Relaxed structures from a DFT study of Si on N's site in AlN (P63mc)

They can include metastable forms and reference structures, such as a clean host or a free molecule. Learned potentials proposed many of the starting structures, and made any amorphous part.

A periodic cell (Al80N79Si, charge +2, net moment 3 μB), relaxed in HSE06:
160
Lattice="-12.4285 0 0 6.2142 -5.3817 9.9579 -1.5536 13.4542 0" pbc="T T T"
Al -12.436 1.777 0.002
Al -6.217 1.796 0.009
Al -3.113 1.803 0.017
Al -7.762 9.885 0.01
Al -4.663 9.872 0.001
Al -1.562 9.885 0.007
Al -12.426 12.563 0.004
Al -9.322 12.561 0.008
Al -6.211 12.566 0.006
Al -3.118 12.559 0.004
Al -10.876 6.281 1.652
N -10.876 4.424 1.791
N -9.27 7.21 1.79
N -0.054 7.21 1.79
N -10.874 -0.899 1.897
N -7.768 -0.9 1.904
N -4.658 -0.889 1.902
N -1.563 -0.896 1.899
N -9.318 1.785 1.891
N -6.216 1.796 1.906
N -3.11 1.801 1.909
N -0.004 1.785 1.898
N -7.775 4.489 1.892
N -4.662 4.483 1.899
N -1.549 4.49 1.893
N -6.212 7.176 1.89
N -3.113 7.178 1.891
N -10.876 9.859 1.889
N -7.765 9.875 1.902
N -4.663 9.872 1.898
N -1.558 9.874 1.898
Al -10.874 0.892 2.478
Al -7.762 0.893 2.485
Al -4.662 0.903 2.495
Al -1.564 0.895 2.484
Al -9.319 3.576 2.458
Al -6.216 3.587 2.488
Al -3.109 3.59 2.49
Al -0.004 3.578 2.461
Al -7.762 6.282 2.46
Al -4.662 6.276 2.472
Al -1.563 6.283 2.461
Al -9.317 8.98 2.464
Al -6.212 8.971 2.477
Al -3.112 8.974 2.477
Al -0.007 8.98 2.465
Al -10.876 11.66 2.483
Al -7.761 11.672 2.486
Al -4.666 11.664 2.492
Al -1.559 11.67 2.477
Si 1.549 6.275 4.069
N -9.323 -1.798 4.383
N -6.198 -1.77 4.389
N -3.118 -1.793 4.396
N -0.01 -1.768 4.376
N -7.749 0.882 4.389
N -4.66 0.907 4.402
N -1.58 0.888 4.388
N 1.554 0.893 4.382
N -9.3 3.537 4.37
N -0.025 3.538 4.372
N -6.221 3.587 4.394
N -3.104 3.591 4.395
N -7.723 6.284 4.372
N -4.662 6.271 4.37
N -1.602 6.286 4.372
N -9.294 9.02 4.375
N -6.213 8.968 4.382
N -3.11 8.973 4.383
N -0.032 9.021 4.376
Al -7.767 -0.908 4.965
Al -4.655 -0.878 4.988
Al -1.567 -0.898 4.967
Al 1.553 -0.902 4.971
Al -9.297 1.736 4.966
Al -0.027 1.736 4.965
Al -6.21 1.793 4.984
Al -3.115 1.799 4.985
Al -7.769 4.483 4.976
Al -4.663 4.484 4.964
Al -1.555 4.486 4.977
Al -6.166 7.181 4.973
Al -3.159 7.184 4.972
Al -7.731 9.917 4.967
Al -4.664 9.87 4.971
Al -1.592 9.924 4.972
Al 1.551 9.877 4.984
Al 1.552 4.128 5.113
Al -9.024 7.355 5.112
Al -0.303 7.358 5.115
N -6.216 -3.595 6.863
N -3.107 -3.598 6.866
N 0 -3.586 6.87
N 3.105 -3.59 6.879
N -7.776 -0.904 6.861
N -4.66 -0.889 6.912
N -1.549 -0.902 6.862
N 1.551 -0.897 6.87
N -6.211 1.793 6.909
N -3.112 1.795 6.91
N 0.003 1.798 6.861
N 3.102 1.797 6.862
N -7.78 4.494 6.869
N -4.662 4.499 6.86
N -1.543 4.495 6.87
N 1.552 4.457 6.922
N -9.301 7.192 6.922
N -6.217 7.175 6.87
N -3.106 7.176 6.869
N -0.025 7.195 6.924
Al -6.232 -1.802 7.442
Al -3.089 -1.809 7.439
Al -7.785 0.882 7.439
Al -1.539 0.883 7.44
Al -6.214 3.612 7.437
Al -3.11 3.613 7.438
Al 0.001 -1.791 7.466
Al 3.1 -1.79 7.465
Al -4.661 0.9 7.484
Al 1.552 0.893 7.46
Al -0.027 3.573 7.501
Al 3.131 3.573 7.501
Al -7.746 6.27 7.503
Al -4.661 6.285 7.469
Al -1.578 6.27 7.505
Al 1.551 6.281 7.462
Al -6.214 8.97 7.465
Al -3.106 8.97 7.467
Al -0.003 9.005 7.509
Al 3.102 9.001 7.505
N -6.246 -1.819 9.333
N -3.078 -1.82 9.332
N -1.521 0.884 9.331
N 4.625 0.884 9.33
N -6.223 3.631 9.329
N -3.101 3.631 9.331
N -4.663 -4.482 9.363
N -1.545 -4.49 9.364
N 1.553 -4.475 9.386
N 4.649 -4.482 9.383
N 0.002 -1.797 9.364
N 3.101 -1.795 9.364
N 1.552 0.894 9.358
N -0.007 3.586 9.381
N 3.11 3.588 9.38
N -7.77 6.288 9.381
N -4.661 6.289 9.364
N -1.553 6.286 9.383
N 1.549 6.279 9.355
N -4.662 0.9 9.5
Al -4.661 -1.017 9.841
Al -6.319 1.857 9.842
Al -3.005 1.857 9.842
Al -3.097 -3.608 9.949
Al -1.544 -0.904 9.944
Al 4.648 -0.903 9.944
Al -4.662 4.501 9.943
Al 1.551 -0.9 9.955
Al 0.015 1.79 9.954
Al 3.089 1.791 9.954

A periodic cell (Al80N79Si, charge +1, net moment 2 μB), relaxed in HSE06:
160
Lattice="-12.4285 0 0 6.2142 -5.3817 9.9579 -1.5536 13.4542 0" pbc="T T T"
Al -12.432 1.777 0.006
Al -6.218 1.796 0.015
Al -3.109 1.803 0.022
Al -4.661 4.481 0.007
Al -6.205 7.168 0.003
Al -3.117 7.169 0.003
Al -7.762 9.877 0.008
Al -1.559 9.877 0.006
Al -12.426 12.557 0.006
Al -9.32 12.556 0.01
N -10.874 4.393 1.776
Al -10.875 6.253 1.8
N -9.274 7.206 1.807
N -0.046 7.207 1.807
N -10.873 -0.906 1.9
N -7.765 -0.905 1.906
N -4.655 -0.889 1.898
N -1.563 -0.901 1.894
N -9.316 1.772 1.892
N -6.216 1.796 1.912
N -3.107 1.802 1.914
N -0.003 1.774 1.898
N -7.778 4.487 1.903
N -4.661 4.482 1.907
N -1.543 4.488 1.903
N -6.213 7.172 1.899
N -3.108 7.173 1.899
N -10.875 9.859 1.895
N -7.762 9.872 1.9
N -4.662 9.868 1.895
N -1.558 9.871 1.896
Al -10.873 0.885 2.485
Al -7.762 0.887 2.492
Al -4.66 0.903 2.496
Al -1.563 0.889 2.487
Al -9.322 3.563 2.475
Al -6.218 3.588 2.498
Al -3.103 3.592 2.5
Al 0.001 3.566 2.478
Al -7.77 6.282 2.479
Al -4.661 6.277 2.481
Al -1.551 6.284 2.48
Al -9.316 8.98 2.481
Al -6.212 8.969 2.48
Al -3.109 8.972 2.481
Al -0.005 8.98 2.482
Al -10.874 11.657 2.489
Al -7.757 11.668 2.486
Al -4.665 11.66 2.489
Al -1.56 11.666 2.48
Si 1.552 6.239 4.212
N -9.32 -1.788 4.388
N -6.185 -1.759 4.389
N -3.119 -1.796 4.395
N -0.02 -1.758 4.379
N -7.74 0.869 4.393
N -4.656 0.914 4.401
N -1.588 0.875 4.389
N 1.554 0.878 4.389
N -9.275 3.479 4.377
N -0.048 3.48 4.378
N -6.22 3.593 4.401
N -3.101 3.599 4.402
N -7.741 6.297 4.388
N -4.661 6.276 4.379
N -1.581 6.3 4.388
N -6.209 8.97 4.385
N -3.112 8.976 4.387
N -9.268 9.079 4.381
N -0.054 9.08 4.383
Al -7.759 -0.912 4.97
Al -4.649 -0.871 4.989
Al -1.573 -0.899 4.973
Al 1.551 -0.908 4.977
Al -9.292 1.717 4.977
Al -0.031 1.717 4.975
Al -6.211 1.796 4.985
Al -3.11 1.805 4.986
Al -7.787 4.482 4.976
Al -4.661 4.488 4.971
Al -1.534 4.486 4.978
Al -6.178 7.181 4.978
Al -3.144 7.184 4.978
Al -7.718 9.93 4.974
Al -4.664 9.867 4.974
Al -1.6 9.937 4.981
Al 1.554 9.883 4.984
Al 1.553 4.139 5.056
Al -9.084 7.392 5.098
Al -0.239 7.394 5.101
N -6.208 -3.59 6.872
N -3.107 -3.599 6.87
N -0.006 -3.58 6.882
N 3.107 -3.588 6.885
N -7.771 -0.907 6.867
N -4.656 -0.888 6.908
N -1.552 -0.904 6.868
N 1.551 -0.904 6.879
N -6.21 1.792 6.906
N -3.11 1.795 6.906
N 0 1.78 6.874
N 3.106 1.78 6.875
N 1.553 4.435 6.917
N -7.78 4.49 6.874
N -4.661 4.495 6.867
N -1.54 4.492 6.876
N -9.291 7.204 6.934
N -6.212 7.174 6.876
N -3.108 7.176 6.876
N -0.031 7.207 6.936
Al -6.226 -1.801 7.449
Al -3.091 -1.81 7.446
Al -6.215 3.607 7.443
Al -3.105 3.609 7.444
Al 1.552 6.273 7.438
Al -0.002 -1.79 7.477
Al 3.104 -1.791 7.471
Al -7.777 0.879 7.451
Al -4.659 0.9 7.49
Al -1.545 0.881 7.452
Al 1.553 0.887 7.47
Al -0.017 3.566 7.493
Al 3.124 3.566 7.493
Al -7.75 6.271 7.496
Al -4.66 6.283 7.472
Al -1.571 6.273 7.499
Al -6.212 8.968 7.469
Al -3.106 8.968 7.473
Al -0.003 9.007 7.513
Al 3.107 9.003 7.508
N -6.242 -1.82 9.335
N -3.078 -1.823 9.333
N -1.53 0.882 9.343
N 4.637 0.883 9.342
N -6.219 3.619 9.336
N -3.102 3.62 9.338
N 1.55 6.274 9.346
N -4.662 -4.488 9.366
N -1.545 -4.493 9.369
N 1.554 -4.472 9.394
N 4.651 -4.48 9.388
N 0.001 -1.796 9.375
N 3.104 -1.793 9.372
N 1.553 0.891 9.369
N -0.007 3.579 9.381
N 3.113 3.58 9.38
N -7.767 6.282 9.381
N -4.659 6.284 9.369
N -1.554 6.281 9.383
N -4.66 0.893 9.478
Al -4.659 -1.005 9.854
Al -6.292 1.841 9.868
Al -3.029 1.842 9.868
Al -4.661 4.493 9.95
Al -3.098 -3.609 9.954
Al -1.55 -0.905 9.955
Al 4.656 -0.904 9.955
Al 1.552 4.485 9.952
Al 0.006 7.18 9.956
Al 3.097 7.173 9.953

A periodic cell (Al80N79Si, net moment 1 μB), relaxed in HSE06:
160
Lattice="-12.4285 0 0 6.2142 -5.3817 9.9579 -1.5536 13.4542 0" pbc="T T T"
Al -12.425 1.792 0.008
Al -6.222 1.801 0.018
Al -3.106 1.809 0.025
Al -4.661 4.483 0.007
Al -6.215 7.161 0.009
Al -3.105 7.162 0.009
Al -7.774 9.866 0.015
Al -1.546 9.865 0.013
Al -12.425 12.558 0.009
Al -9.326 12.557 0.014
N -10.873 4.4 1.753
N -9.253 7.22 1.759
N -0.047 7.209 1.776
N -10.871 -0.904 1.903
N -7.77 -0.902 1.908
N -4.654 -0.888 1.891
N -1.56 -0.901 1.888
N -9.318 1.78 1.894
N -6.221 1.8 1.913
N -3.105 1.807 1.916
N 0.001 1.78 1.899
N -7.783 4.49 1.904
N -4.661 4.481 1.907
N -1.538 4.49 1.904
N -6.211 7.167 1.904
N -3.104 7.168 1.905
N -10.874 9.856 1.896
N -7.763 9.873 1.904
N -4.66 9.865 1.89
N -1.551 9.868 1.905
Al -10.856 6.269 2.038
Al -10.872 0.889 2.487
Al -7.769 0.892 2.491
Al -4.66 0.905 2.486
Al -1.557 0.891 2.48
Al -9.341 3.58 2.481
Al -6.225 3.596 2.496
Al -3.097 3.599 2.499
Al 0.019 3.581 2.482
Al -7.786 6.293 2.478
Al -4.659 6.277 2.485
Al -1.529 6.291 2.482
Al -9.316 8.963 2.479
Al -6.212 8.967 2.476
Al -3.106 8.969 2.478
Al 0 8.958 2.486
Al -10.875 11.65 2.492
Al -7.759 11.667 2.479
Al -4.663 11.658 2.478
Al -1.558 11.663 2.478
Si 1.553 6.227 4.291
N -9.322 -1.796 4.39
N -6.187 -1.759 4.38
N -3.117 -1.799 4.382
N -0.018 -1.765 4.378
N -7.747 0.869 4.387
N -4.658 0.916 4.389
N -1.585 0.87 4.38
N 1.554 0.872 4.39
N -9.293 3.487 4.388
N -0.048 3.473 4.385
N -6.227 3.6 4.396
N -3.1 3.605 4.398
N -7.745 6.303 4.392
N -4.661 6.279 4.382
N -1.577 6.304 4.395
N -6.207 8.971 4.383
N -3.113 8.976 4.387
N -9.265 9.078 4.384
N -0.052 9.059 4.394
Al -7.76 -0.913 4.965
Al -4.649 -0.872 4.972
Al -1.572 -0.903 4.965
Al 1.552 -0.912 4.978
Al -9.298 1.725 4.979
Al -0.031 1.716 4.974
Al -6.217 1.8 4.971
Al -3.106 1.807 4.969
Al -7.802 4.49 4.978
Al -4.664 4.489 4.967
Al -1.525 4.491 4.979
Al -6.185 7.181 4.978
Al -3.138 7.183 4.979
Al -7.72 9.928 4.971
Al -4.663 9.867 4.97
Al -1.594 9.925 4.981
Al 1.554 9.869 4.986
Al 1.534 4.161 5.114
Al -9.111 7.384 5.115
Al -0.213 7.367 5.145
N -6.205 -3.585 6.871
N -3.107 -3.599 6.867
N -0.009 -3.576 6.886
N 3.107 -3.589 6.893
N -7.77 -0.909 6.86
N -4.655 -0.893 6.878
N -1.554 -0.907 6.859
N 1.551 -0.906 6.881
N -6.216 1.794 6.878
N -3.104 1.798 6.878
N -0.002 1.771 6.874
N 3.109 1.772 6.877
N -7.784 4.488 6.879
N -4.663 4.495 6.861
N -1.539 4.492 6.88
N -6.21 7.174 6.879
N -3.113 7.176 6.881
N 1.551 4.393 6.984
N -9.271 7.215 6.967
N -0.057 7.221 6.99
Al -6.219 -1.796 7.445
Al -3.097 -1.807 7.441
Al -7.771 0.878 7.448
Al -1.551 0.879 7.446
Al -6.216 3.602 7.439
Al -3.107 3.606 7.437
Al 1.55 6.265 7.394
Al -0.006 -1.787 7.476
Al 3.107 -1.791 7.471
Al -4.659 0.902 7.456
Al 1.553 0.887 7.473
Al -0.025 3.552 7.514
Al 3.129 3.553 7.513
Al -7.747 6.27 7.505
Al -4.662 6.28 7.473
Al -1.58 6.271 7.515
Al -6.212 8.968 7.469
Al -3.109 8.969 7.474
Al -0.008 9.012 7.528
Al 3.113 9.006 7.518
N -6.236 -1.811 9.328
N -3.084 -1.816 9.325
N -1.534 0.879 9.33
N 4.645 0.881 9.335
N -6.214 3.612 9.328
N -3.107 3.617 9.324
N 1.552 6.273 9.336
N -4.661 -4.487 9.366
N -1.549 -4.49 9.372
N 1.553 -4.462 9.407
N 4.656 -4.472 9.398
N -0.002 -1.792 9.376
N 3.107 -1.789 9.373
N -4.657 0.895 9.376
N 1.554 0.893 9.373
N -0.018 3.572 9.398
N 3.124 3.573 9.398
N -7.76 6.274 9.391
N -4.661 6.282 9.371
N -1.563 6.276 9.398
Al -4.658 -0.957 9.856
Al -6.254 1.82 9.867
Al -3.059 1.824 9.857
Al -4.661 4.484 9.948
Al 1.553 4.483 9.939
Al 0.008 7.176 9.943
Al 3.098 7.17 9.942
Al -3.104 -3.595 9.955
Al -1.56 -0.9 9.954
Al 4.666 -0.899 9.955

A periodic cell (Al80N79Si, charge -1), relaxed in HSE06:
160
Lattice="-12.4285 0 0 6.2142 -5.3817 9.9579 -1.5536 13.4542 0" pbc="T T T"
Al -12.427 1.811 0.02
Al -9.316 1.799 0.011
Al -6.213 1.793 0.003
Al -3.114 1.803 0.017
Al -10.868 4.487 0.001
Al -4.668 4.488 0.003
Al -1.554 4.487 0.007
Al -12.426 7.165 0.006
Al -3.11 7.165 0.006
Al -10.864 9.861 0.014
Al -4.67 9.862 0.014
Al -9.316 12.558 0.015
Al -6.219 12.556 0.017
N -7.765 4.416 1.771
N -9.379 7.211 1.769
N -6.155 7.212 1.77
N -10.881 -0.898 1.877
N -7.762 -0.903 1.909
N -4.665 -0.903 1.911
N -1.548 -0.888 1.88
N -9.317 1.786 1.902
N -6.211 1.784 1.897
N -3.115 1.801 1.912
N 0.002 1.809 1.912
N -10.861 4.492 1.905
N -4.674 4.491 1.906
N -1.554 4.484 1.907
N -3.103 7.171 1.896
N -0.003 7.173 1.897
N -7.768 9.849 1.903
N -10.875 9.868 1.904
N -4.659 9.87 1.904
N -1.554 9.87 1.878
Al -7.767 6.28 2.155
Al -10.876 0.893 2.475
Al -7.764 0.891 2.492
Al -4.663 0.892 2.492
Al -1.552 0.903 2.479
Al -9.299 3.591 2.495
Al -6.234 3.589 2.494
Al -3.118 3.598 2.5
Al 0.011 3.602 2.501
Al -10.858 6.296 2.494
Al -4.676 6.295 2.495
Al -1.553 6.282 2.487
Al -9.326 8.95 2.499
Al -6.209 8.951 2.498
Al -3.103 8.969 2.474
Al -0.003 8.971 2.476
Al -7.768 11.642 2.499
Al -10.882 11.662 2.475
Al -4.651 11.664 2.476
Al -1.555 11.661 2.467
N -9.345 -1.761 4.377
N -6.213 -1.813 4.396
N -3.076 -1.762 4.377
N -0.009 -1.791 4.375
N -7.765 0.865 4.393
N -4.638 0.858 4.388
N -1.549 0.915 4.383
N 1.525 0.872 4.376
N -9.364 3.472 4.39
N -6.17 3.469 4.389
N -3.115 3.594 4.396
N 0.008 3.602 4.396
Si -7.768 6.273 4.385
N -4.554 6.298 4.391
N -1.553 6.28 4.381
N 1.447 6.302 4.391
N -3.09 8.979 4.384
N -0.017 8.985 4.387
N -9.395 9.065 4.398
N -6.14 9.065 4.395
Al -7.768 -0.922 4.977
Al -4.652 -0.925 4.964
Al -1.542 -0.872 4.967
Al 1.534 -0.898 4.964
Al -9.348 1.721 4.975
Al -6.188 1.72 4.981
Al -3.11 1.798 4.967
Al 0.003 1.81 4.964
Al -4.693 4.502 4.974
Al -1.554 4.493 4.965
Al 1.588 4.506 4.974
Al -3.055 7.187 4.985
Al -0.052 7.19 4.986
Al -7.767 9.831 4.985
Al -4.612 9.921 4.975
Al -1.557 9.878 4.972
Al 1.508 9.925 4.983
Al -7.767 4.197 5.096
Al -9.558 7.319 5.1
Al -5.977 7.317 5.098
N -6.214 -3.593 6.895
N -3.088 -3.575 6.877
N 0 -3.589 6.872
N 3.089 -3.566 6.89
N -7.77 -0.907 6.881
N -4.66 -0.912 6.861
N -1.547 -0.89 6.871
N 1.55 -0.902 6.86
N -6.209 1.766 6.879
N -3.109 1.794 6.871
N 0.004 1.8 6.869
N 3.102 1.767 6.875
N -4.671 4.49 6.879
N -1.554 4.496 6.862
N 1.566 4.494 6.88
N -3.089 7.181 6.89
N -0.016 7.183 6.891
N -7.767 4.38 6.984
N -6.129 7.227 6.987
N 3.023 7.231 6.989
Al -7.768 6.277 7.315
Al -3.106 -1.791 7.45
Al 0.008 -1.8 7.447
Al -4.661 0.876 7.447
Al -1.551 0.905 7.448
Al 1.553 0.883 7.449
Al -3.108 3.601 7.437
Al 0.002 3.605 7.437
Al -6.213 -1.797 7.468
Al 3.098 -1.783 7.478
Al -7.768 0.887 7.471
Al -6.191 3.555 7.506
Al 3.085 3.556 7.505
Al -4.629 6.274 7.511
Al -1.553 6.279 7.482
Al 1.523 6.276 7.513
Al -6.199 9.004 7.511
Al -3.103 8.971 7.474
Al -0.003 8.973 7.478
Al 3.092 9.007 7.515
N -3.122 -1.803 9.334
N 0.019 -1.808 9.332
N -4.675 0.882 9.331
N 1.568 0.882 9.332
N -3.104 3.609 9.326
N -0.002 3.611 9.326
N -7.769 6.278 9.31
N -4.662 -4.462 9.399
N -1.552 -4.484 9.373
N 1.555 -4.487 9.378
N 4.659 -4.456 9.404
N -6.214 -1.785 9.372
N 3.103 -1.787 9.378
N -1.552 0.898 9.353
N 4.66 0.895 9.37
N -6.194 3.574 9.393
N 3.087 3.573 9.392
N -4.644 6.272 9.398
N -1.553 6.278 9.38
N 1.538 6.273 9.4
Al -1.551 -0.934 9.877
Al -3.14 1.815 9.873
Al 0.034 1.817 9.875
Al 4.66 4.492 9.918
Al -6.226 7.17 9.92
Al 3.118 7.174 9.922
Al -1.554 4.478 9.956
